Relaxed crystal structures

La2SiAs (Cmcm), relaxed in r2SCAN:
{"group": "Cmcm", "cell": {"a": 4.488, "b": 24.389, "c": 4.155}, "sites": [["La", "4c", 0, 0.0655, 0.25], ["La", "4c", 0, 0.312, 0.25], ["Si", "4c", 0, 0.4687, 0.25], ["As", "4c", 0, 0.1875, 0.25]]}

Nb2BN (Cmcm), relaxed in PBEsol:
{"group": "Cmcm", "cell": {"a": 3.147, "b": 17.804, "c": 3.096}, "sites": [["Nb", "4c", 0, 0.0731, 0.25], ["Nb", "4c", 0, 0.3174, 0.25], ["B", "4c", 0, 0.4728, 0.25], ["N", "4c", 0, 0.194, 0.25]]}

V2BN (Cmcm), relaxed in r2SCAN:
{"group": "Cmcm", "cell": {"a": 2.95, "b": 16.347, "c": 2.917}, "sites": [["V", "4c", 0, 0.0725, 0.25], ["V", "4c", 0, 0.3198, 0.25], ["B", "4c", 0, 0.469, 0.25], ["N", "4c", 0, 0.1913, 0.25]]}
